Relaxed structures from a DFT study of Zr on Mo's site at the top of the slip by 1/2[11-1] on (112) in Mo (Im-3m)

They can include metastable forms and reference structures, such as a clean host or a free molecule. Learned potentials proposed many of the starting structures, and made any amorphous part.

A guest at one site (Mo101Zr), relaxed in r2SCAN with the slip held:
102
Lattice="0 -8.9119 0 8.1861 4.4559 0 0.6458 -2.228 22.0509" pbc="T T T"
Mo 0.91 -6.685 0.539
Mo 3.638 -6.685 0.54
Mo 0.91 -2.227 0.54
Mo 3.637 -2.228 0.54
Mo 6.368 -2.228 0.54
Mo 6.367 2.229 0.539
Mo 1.817 -4.457 1.821
Mo 4.547 -4.457 1.824
Mo 7.275 -4.456 1.823
Mo 1.821 0 1.827
Mo 4.551 0.001 1.825
Mo 7.276 0.001 1.823
Mo 2.73 -6.688 3.11
Mo 2.73 -2.224 3.11
Mo 5.455 -2.225 3.107
Mo 8.187 -2.229 3.108
Mo 5.455 2.225 3.109
Mo 8.187 2.229 3.107
Mo 0.908 -8.912 4.393
Mo 0.911 -4.456 4.389
Mo 3.634 -4.455 4.382
Mo 6.37 -4.457 4.392
Mo 3.637 0 4.408
Mo 6.369 0 4.397
Mo 1.819 -6.686 5.675
Mo 4.552 -6.682 5.679
Mo 1.819 -2.226 5.677
Mo 4.553 -2.231 5.678
Mo 7.271 -2.238 5.665
Mo 7.274 2.239 5.667
Mo 2.731 -4.456 6.927
Mo 5.423 -4.455 6.925
Mo 2.74 -0.001 6.949
Mo 8.19 0 6.942
Mo 8.178 -4.456 6.964
Mo 5.481 0 6.953
Mo 0.894 -6.653 8.219
Mo 3.652 -6.692 8.237
Mo 0.892 -2.26 8.221
Mo 3.653 -2.219 8.238
Mo 6.37 -2.242 8.235
Mo 6.368 2.242 8.235
Mo 1.82 -4.454 9.485
Mo 4.486 -4.456 9.516
Mo 7.085 -4.457 9.518
Mo 4.734 0.003 9.529
Mo 7.345 -0.003 9.546
Zr 1.818 -8.913 9.636
Mo 4.275 -6.686 11.035
Mo 4.271 -2.224 11.035
Mo 7.031 -2.226 11.037
Mo 7.028 2.224 11.036
Mo 1.549 -6.548 11.084
Mo 1.55 -2.363 11.089
Mo 2.48 -4.456 12.327
Mo 5.198 -4.457 12.317
Mo 7.949 -4.456 12.315
Mo 5.187 0 12.316
Mo 2.458 -8.911 12.41
Mo 7.889 0 12.363
Mo 0.64 -6.672 13.63
Mo 3.384 -6.68 13.63
Mo 6.1 -6.677 13.61
Mo 0.639 -2.239 13.631
Mo 3.384 -2.233 13.629
Mo 6.1 -2.235 13.609
Mo 1.558 -8.912 14.89
Mo 1.552 -4.456 14.899
Mo 4.283 -4.455 14.887
Mo 7.014 -4.455 14.882
Mo 4.294 0 14.892
Mo 7.003 -0.001 14.892
Mo 2.466 -6.686 16.177
Mo 5.196 -6.681 16.175
Mo 2.464 -2.225 16.177
Mo 5.195 -2.231 16.175
Mo 7.921 -2.231 16.172
Mo 7.92 2.231 16.173
Mo 0.644 -8.912 17.462
Mo 3.375 -8.912 17.457
Mo 0.644 -4.456 17.46
Mo 3.376 -4.456 17.461
Mo 6.105 -4.456 17.457
Mo 6.102 0 17.46
Mo 1.556 -6.683 18.744
Mo 4.285 -6.682 18.744
Mo 7.013 -6.684 18.745
Mo 1.555 -2.229 18.744
Mo 4.284 -2.23 18.744
Mo 7.013 -2.227 18.745
Mo 2.465 -8.911 20.028
Mo 2.465 -4.456 20.027
Mo 5.195 -4.456 20.027
Mo 7.923 -4.456 20.025
Mo 5.192 0.001 20.026
Mo 7.921 -0.001 20.028
Mo 0.645 -6.684 21.308
Mo 3.374 -6.683 21.309
Mo 6.103 -6.683 21.308
Mo 0.647 -2.228 21.31
Mo 3.375 -2.228 21.309
Mo 6.103 -2.229 21.308

A guest at one site (Mo101Zr), relaxed in r2SCAN with the slip held:
102
Lattice="0 -8.9119 0 8.1861 4.4559 0 0.6458 -2.228 22.0509" pbc="T T T"
Mo 0.91 -6.684 0.541
Mo 3.641 -6.684 0.535
Mo 0.909 -2.228 0.537
Mo 3.64 -2.228 0.539
Mo 6.364 -2.228 0.537
Mo 6.366 2.228 0.538
Mo 1.821 -4.458 1.823
Mo 4.544 -4.458 1.822
Mo 7.278 -4.456 1.822
Mo 1.821 0.002 1.824
Mo 4.544 0.003 1.823
Mo 7.278 0 1.821
Mo 2.723 -6.684 3.119
Mo 2.729 -2.228 3.105
Mo 5.462 -2.228 3.105
Mo 8.181 -2.228 3.1
Mo 5.46 2.228 3.112
Mo 8.189 2.228 3.107
Mo 0.91 -8.916 4.391
Mo 0.91 -4.451 4.391
Mo 6.361 -4.453 4.386
Mo 3.643 -4.45 4.39
Mo 3.644 -0.007 4.391
Mo 6.362 -0.002 4.385
Mo 1.83 -6.684 5.643
Mo 4.548 -6.684 5.683
Mo 1.826 -2.228 5.67
Mo 4.538 -2.227 5.67
Mo 7.271 -2.229 5.682
Mo 7.274 2.228 5.681
Mo 5.46 -4.46 6.947
Mo 8.174 -4.489 6.933
Mo 5.461 0.003 6.946
Mo 8.173 0.033 6.932
Mo 2.738 -4.455 6.956
Mo 2.738 0 6.955
Mo 0.913 -2.229 8.241
Mo 3.665 -2.228 8.217
Mo 6.297 -2.229 8.245
Mo 6.373 2.228 8.247
Zr 0.884 -6.683 8.318
Mo 3.697 -6.684 8.257
Mo 4.557 -4.462 9.538
Mo 7.259 -4.488 9.546
Mo 4.556 0.007 9.536
Mo 7.255 0.031 9.547
Mo 1.834 -9.013 9.574
Mo 1.826 -4.354 9.574
Mo 4.255 -2.228 11.024
Mo 7.024 -2.231 11.04
Mo 1.583 -6.683 11.096
Mo 4.304 -6.685 11.057
Mo 1.54 -2.226 11.074
Mo 6.999 2.229 11.062
Mo 2.468 -8.908 12.344
Mo 2.469 -4.459 12.344
Mo 5.193 -4.453 12.324
Mo 7.918 -4.449 12.329
Mo 5.194 -0.004 12.323
Mo 7.92 -0.007 12.326
Mo 0.646 -6.684 13.618
Mo 3.384 -6.684 13.625
Mo 6.106 -6.684 13.623
Mo 0.643 -2.228 13.627
Mo 3.37 -2.228 13.614
Mo 6.098 -2.228 13.604
Mo 1.555 -8.91 14.889
Mo 1.555 -4.458 14.888
Mo 4.287 -4.455 14.888
Mo 7.011 -4.454 14.885
Mo 4.286 -0.001 14.887
Mo 7.01 -0.003 14.885
Mo 2.465 -6.684 16.171
Mo 5.195 -6.684 16.173
Mo 2.465 -2.228 16.172
Mo 5.193 -2.229 16.167
Mo 7.921 -2.228 16.166
Mo 7.923 2.228 16.17
Mo 0.645 -8.911 17.456
Mo 3.375 -8.913 17.457
Mo 0.645 -4.457 17.457
Mo 3.374 -4.455 17.455
Mo 6.104 -4.455 17.456
Mo 6.104 -0.001 17.455
Mo 1.556 -6.683 18.74
Mo 4.285 -6.684 18.74
Mo 7.012 -6.685 18.742
Mo 1.555 -2.229 18.74
Mo 4.285 -2.228 18.74
Mo 7.012 -2.227 18.742
Mo 2.465 -8.912 20.023
Mo 2.465 -4.456 20.025
Mo 5.193 -4.456 20.023
Mo 7.924 -4.456 20.024
Mo 5.192 0 20.025
Mo 7.922 0 20.024
Mo 0.645 -6.685 21.306
Mo 3.373 -6.684 21.305
Mo 6.105 -6.683 21.304
Mo 0.645 -2.227 21.307
Mo 3.373 -2.228 21.305
Mo 6.105 -2.229 21.305

A guest at one site (Mo101Zr), relaxed in r2SCAN with the slip held:
102
Lattice="0 -8.9119 0 8.1861 4.4559 0 0.6458 -2.228 22.0509" pbc="T T T"
Mo 0.91 -6.685 0.535
Mo 3.64 -6.685 0.538
Mo 0.91 -2.227 0.536
Mo 3.64 -2.227 0.538
Mo 6.365 -2.227 0.535
Mo 6.365 2.226 0.535
Mo 1.822 -4.455 1.824
Mo 4.548 -4.457 1.82
Mo 7.277 -4.456 1.817
Mo 1.815 0.001 1.814
Mo 4.545 0 1.831
Mo 7.28 0 1.827
Mo 2.727 -6.678 3.106
Mo 2.727 -2.234 3.106
Mo 5.464 -2.234 3.107
Mo 8.181 -2.23 3.1
Mo 5.463 2.233 3.106
Mo 8.181 2.231 3.1
Mo 0.897 -8.913 4.386
Mo 0.907 -4.457 4.404
Mo 3.646 -4.456 4.393
Mo 6.362 -4.456 4.385
Mo 3.649 0 4.352
Mo 6.369 0.001 4.395
Mo 4.56 -6.672 5.683
Mo 1.805 -6.641 5.661
Mo 1.805 -2.27 5.662
Mo 4.56 -2.239 5.682
Mo 7.278 -2.228 5.681
Mo 7.278 2.227 5.682
Mo 2.727 -4.456 6.965
Mo 5.47 -4.455 6.953
Mo 8.141 -4.456 6.954
Zr 2.732 -0.001 6.976
Mo 5.505 0 6.964
Mo 8.169 0 6.963
Mo 0.895 -6.673 8.268
Mo 3.653 -6.64 8.283
Mo 3.652 -2.272 8.287
Mo 0.893 -2.24 8.268
Mo 6.369 -2.227 8.258
Mo 6.368 2.227 8.258
Mo 1.787 -4.458 9.546
Mo 4.569 -4.456 9.523
Mo 7.275 -4.455 9.537
Mo 1.795 -8.913 9.603
Mo 4.572 0.002 9.558
Mo 7.289 0 9.553
Mo 7.013 -2.224 11.047
Mo 7.012 2.226 11.046
Mo 1.564 -6.663 11.061
Mo 4.275 -6.69 11.058
Mo 1.566 -2.25 11.06
Mo 4.275 -2.223 11.058
Mo 2.465 -8.912 12.342
Mo 2.465 -4.456 12.335
Mo 5.19 -4.456 12.317
Mo 7.924 -4.457 12.313
Mo 5.197 0 12.327
Mo 7.92 0 12.331
Mo 0.643 -6.684 13.616
Mo 3.377 -6.684 13.618
Mo 6.104 -6.683 13.612
Mo 0.643 -2.228 13.616
Mo 3.377 -2.227 13.618
Mo 6.103 -2.229 13.612
Mo 1.554 -8.912 14.882
Mo 1.555 -4.456 14.885
Mo 4.285 -4.456 14.883
Mo 7.011 -4.456 14.879
Mo 4.286 0 14.884
Mo 7.012 0 14.883
Mo 2.465 -6.685 16.169
Mo 5.194 -6.683 16.167
Mo 2.464 -2.228 16.168
Mo 5.194 -2.229 16.169
Mo 7.923 -2.228 16.167
Mo 7.922 2.228 16.167
Mo 0.645 -8.912 17.454
Mo 3.374 -8.911 17.452
Mo 0.645 -4.456 17.454
Mo 3.374 -4.456 17.453
Mo 6.105 -4.455 17.452
Mo 6.104 -0.001 17.453
Mo 1.556 -6.684 18.738
Mo 4.285 -6.683 18.738
Mo 7.012 -6.684 18.738
Mo 1.556 -2.228 18.738
Mo 4.284 -2.228 18.736
Mo 7.012 -2.228 18.739
Mo 2.466 -8.912 20.021
Mo 2.465 -4.456 20.022
Mo 5.192 -4.456 20.021
Mo 7.923 -4.456 20.02
Mo 5.192 0 20.021
Mo 7.923 0 20.02
Mo 0.646 -6.684 21.304
Mo 3.373 -6.684 21.304
Mo 6.104 -6.684 21.303
Mo 0.644 -2.228 21.302
Mo 3.375 -2.228 21.306
Mo 6.105 -2.228 21.301

A guest at one site (Mo101Zr), relaxed in r2SCAN with the slip held:
102
Lattice="0 -8.9119 0 8.1861 4.4559 0 0.6458 -2.228 22.0509" pbc="T T T"
Zr 0.91 -6.684 0.543
Mo 3.686 -6.684 0.548
Mo 0.91 -2.228 0.544
Mo 3.654 -2.228 0.537
Mo 6.318 -2.228 0.541
Mo 6.351 2.228 0.553
Mo 4.546 -4.455 1.842
Mo 7.263 -4.466 1.843
Mo 4.546 0 1.842
Mo 7.263 0.01 1.843
Mo 1.835 -4.412 1.858
Mo 1.835 -0.044 1.858
Mo 2.741 -6.683 3.141
Mo 2.731 -2.228 3.12
Mo 5.454 -2.228 3.129
Mo 5.462 2.228 3.139
Mo 8.178 2.228 3.133
Mo 8.178 -2.228 3.17
Mo 0.91 -8.918 4.421
Mo 3.643 -4.459 4.425
Mo 6.361 -4.462 4.421
Mo 0.911 -4.449 4.421
Mo 3.643 0.003 4.426
Mo 6.361 0.006 4.421
Mo 1.823 -6.684 5.712
Mo 4.547 -6.684 5.711
Mo 1.818 -2.228 5.701
Mo 4.545 -2.228 5.699
Mo 7.278 -2.228 5.696
Mo 7.276 2.228 5.706
Mo 2.728 -4.456 6.976
Mo 5.459 -4.454 6.975
Mo 8.185 -4.456 6.972
Mo 2.728 0 6.976
Mo 5.459 -0.002 6.975
Mo 8.185 0 6.972
Mo 0.908 -6.684 8.257
Mo 3.641 -6.683 8.262
Mo 0.909 -2.228 8.261
Mo 3.639 -2.228 8.262
Mo 6.366 -2.228 8.264
Mo 6.367 2.228 8.26
Mo 1.82 -8.911 9.538
Mo 1.817 -4.456 9.538
Mo 4.547 -4.457 9.539
Mo 7.277 -4.455 9.54
Mo 4.548 0.001 9.54
Mo 7.278 -0.001 9.54
Mo 1.555 -6.684 11.038
Mo 4.283 -6.684 11.041
Mo 1.556 -2.228 11.038
Mo 4.285 -2.228 11.039
Mo 7.012 -2.229 11.041
Mo 7.013 2.228 11.038
Mo 2.464 -8.913 12.314
Mo 2.465 -4.455 12.316
Mo 5.193 -4.456 12.315
Mo 7.923 -4.456 12.316
Mo 5.194 0 12.317
Mo 7.923 0 12.315
Mo 0.646 -6.684 13.602
Mo 3.373 -6.684 13.6
Mo 6.104 -6.684 13.6
Mo 0.646 -2.228 13.601
Mo 3.373 -2.227 13.6
Mo 6.104 -2.228 13.601
Mo 1.556 -8.912 14.871
Mo 1.555 -4.456 14.87
Mo 4.284 -4.456 14.869
Mo 7.011 -4.456 14.868
Mo 4.285 0 14.868
Mo 7.012 0 14.87
Mo 2.466 -6.684 16.156
Mo 5.191 -6.685 16.153
Mo 2.466 -2.228 16.156
Mo 5.192 -2.227 16.153
Mo 7.923 -2.228 16.153
Mo 7.923 2.228 16.153
Mo 0.642 -8.912 17.433
Mo 3.373 -8.912 17.449
Mo 0.648 -4.456 17.444
Mo 3.375 -4.456 17.44
Mo 6.103 -4.456 17.435
Mo 6.106 0 17.447
Mo 1.555 -6.679 18.725
Mo 4.29 -6.678 18.725
Mo 7.008 -6.68 18.72
Mo 1.554 -2.233 18.725
Mo 4.29 -2.234 18.725
Mo 7.008 -2.231 18.72
Mo 2.475 -8.912 19.971
Mo 2.472 -4.456 20.012
Mo 5.189 -4.456 20.005
Mo 7.909 -4.456 20.002
Mo 5.197 0 20.015
Mo 7.919 -0.001 20.025
Mo 3.389 -6.673 21.298
Mo 6.105 -6.684 21.3
Mo 0.63 -6.64 21.282
Mo 0.63 -2.271 21.283
Mo 3.389 -2.238 21.297
Mo 6.105 -2.228 21.3

A guest at one site (Mo101Zr), relaxed in r2SCAN with the slip held:
102
Lattice="0 -8.9119 0 8.1861 4.4559 0 0.6458 -2.228 22.0509" pbc="T T T"
Mo 0.926 -6.728 0.571
Mo 3.636 -6.684 0.555
Mo 0.926 -2.185 0.57
Mo 3.637 -2.228 0.555
Mo 6.353 -2.239 0.556
Mo 6.353 2.239 0.556
Mo 7.269 -4.456 1.845
Mo 1.822 0 1.832
Mo 4.545 0 1.842
Mo 1.831 -4.456 1.854
Mo 4.552 -4.456 1.851
Mo 7.268 0 1.884
Mo 2.733 -6.681 3.138
Mo 2.734 -2.231 3.138
Mo 5.452 -2.233 3.132
Mo 8.187 -2.234 3.133
Mo 5.452 2.233 3.133
Mo 8.187 2.234 3.132
Mo 0.908 -8.912 4.414
Mo 0.914 -4.456 4.425
Mo 3.639 -4.456 4.423
Mo 6.366 -4.456 4.419
Mo 3.635 0 4.412
Mo 6.368 0 4.41
Mo 1.818 -6.683 5.704
Mo 4.549 -6.685 5.704
Mo 1.818 -2.228 5.704
Mo 4.55 -2.227 5.705
Mo 7.276 -2.227 5.701
Mo 7.275 2.227 5.701
Mo 2.731 -4.456 6.974
Mo 5.458 -4.456 6.971
Mo 8.187 -4.456 6.971
Mo 2.729 0 6.972
Mo 5.456 0 6.973
Mo 8.184 0 6.97
Mo 0.909 -6.683 8.257
Mo 3.638 -6.684 8.26
Mo 0.909 -2.229 8.257
Mo 3.639 -2.228 8.26
Mo 6.367 -2.227 8.259
Mo 6.367 2.228 8.259
Mo 1.818 -8.913 9.534
Mo 1.818 -4.455 9.534
Mo 4.55 -4.456 9.535
Mo 7.276 -4.457 9.534
Mo 4.549 0 9.536
Mo 7.277 0.001 9.538
Mo 1.555 -6.685 11.033
Mo 4.283 -6.684 11.034
Mo 1.556 -2.227 11.036
Mo 4.282 -2.228 11.035
Mo 7.014 -2.229 11.036
Mo 7.014 2.229 11.037
Mo 2.464 -8.911 12.311
Mo 2.464 -4.456 12.311
Mo 5.193 -4.456 12.311
Mo 7.922 -4.455 12.313
Mo 5.194 0 12.311
Mo 7.923 -0.001 12.313
Mo 0.647 -6.684 13.6
Mo 3.376 -6.684 13.597
Mo 6.103 -6.684 13.598
Mo 0.645 -2.228 13.599
Mo 3.374 -2.228 13.599
Mo 6.101 -2.228 13.597
Mo 1.557 -8.911 14.869
Mo 1.556 -4.457 14.869
Mo 4.282 -4.457 14.866
Mo 7.014 -4.456 14.866
Mo 4.282 0.001 14.866
Mo 7.013 0 14.867
Mo 5.193 -2.228 16.147
Mo 7.918 -2.228 16.145
Mo 2.464 -6.684 16.16
Mo 5.197 -6.683 16.158
Mo 2.466 -2.228 16.151
Mo 7.924 2.228 16.156
Mo 0.645 -8.918 17.438
Mo 3.38 -8.917 17.438
Mo 0.645 -4.45 17.438
Mo 3.38 -4.45 17.438
Mo 6.098 -4.453 17.433
Mo 6.098 -0.003 17.433
Mo 1.564 -6.684 18.686
Mo 4.287 -6.684 18.729
Mo 7.01 -6.684 18.738
Mo 1.563 -2.227 18.726
Mo 4.28 -2.228 18.719
Mo 7 -2.228 18.717
Mo 2.479 -8.923 20.014
Mo 5.195 -4.456 20.015
Mo 7.906 -4.499 20
Mo 2.479 -4.445 20.014
Mo 5.195 0 20.015
Mo 7.906 0.044 20
Zr 0.646 -6.684 21.311
Mo 3.422 -6.684 21.313
Mo 6.087 -6.684 21.318
Mo 0.646 -2.228 21.311
Mo 3.39 -2.228 21.303
Mo 6.056 -2.228 21.308
